Relaxed crystal structures

PbBAsO5 (P31), relaxed in HSE06:
{"group": "P3_1", "cell": {"a": 7.186, "c": 6.937}, "sites": [["Pb", "3a", 0.0023, 0.3955, 0], ["B", "3a", 0.1058, 0.0934, 0.3571], ["As", "3a", 0.0007, 0.4022, 0.5009], ["O", "3a", 0.0538, 0.0088, 0.5508], ["O", "3a", 0.1281, 0.314, 0.3459], ["O", "3a", 0.1584, 0.5858, 0.6593], ["O", "3a", 0.3342, 0.1527, 0.3113], ["O", "3a", 0.54, 0.3982, 0.6852]]}

CeSiBO5 (P31), relaxed in HSE06:
{"group": "P3_1", "cell": {"a": 6.855, "c": 6.677}, "sites": [["Ce", "3a", 0.0003, 0.4126, 0], ["Si", "3a", 0.0014, 0.416, 0.4992], ["B", "3a", -0.0147, 0.8849, 0.0287], ["O", "3a", -0.009, 0.053, 0.895], ["O", "3a", 0.1389, 0.33, 0.3523], ["O", "3a", 0.1479, 0.6034, 0.663], ["O", "3a", 0.3482, 0.1533, 0.3102], ["O", "3a", 0.5295, 0.3924, 0.6716]]}

NdSiBO5 (P31), relaxed in HSE06:
{"group": "P3_1", "cell": {"a": 6.828, "c": 6.615}, "sites": [["Nd", "3a", 0.0005, 0.4166, 0], ["Si", "3a", 0.4162, -0.0014, 0.1648], ["B", "3a", 0.1162, 0.1, 0.3635], ["O", "3a", 0.0678, 0.0137, 0.5666], ["O", "3a", 0.1389, 0.3305, 0.3495], ["O", "3a", 0.1475, 0.604, 0.6647], ["O", "3a", 0.3507, 0.1554, 0.3094], ["O", "3a", 0.5273, 0.3914, 0.6678]]}

LaSnBO5 (P31), relaxed in HSE06:
{"group": "P3_1", "cell": {"a": 7.125, "c": 6.968}, "sites": [["La", "3a", 0.0368, 0.4169, 0], ["Sn", "3a", 0.4661, 0.0834, 0.1756], ["B", "3a", 0.0316, 0.9041, 0.9881], ["O", "3a", 0.0376, 0.0733, 0.1151], ["O", "3a", 0.1233, 0.6034, 0.6826], ["O", "3a", 0.1339, 0.3528, 0.3467], ["O", "3a", 0.306, 0.149, 0.3691], ["O", "3a", 0.6578, 0.421, 0.5935]]}

SrBAsO5 (P31), relaxed in HSE06:
{"group": "P3_1", "cell": {"a": 7.106, "c": 6.887}, "sites": [["Sr", "3a", 0.0014, 0.4063, 0], ["B", "3a", 0.107, 0.0936, 0.3561], ["As", "3a", 0.002, 0.4068, 0.4986], ["O", "3a", 0.0545, 0.0097, 0.5503], ["O", "3a", 0.1349, 0.3206, 0.3444], ["O", "3a", 0.1583, 0.592, 0.6587], ["O", "3a", 0.3399, 0.1552, 0.31], ["O", "3a", 0.5378, 0.3968, 0.6784]]}
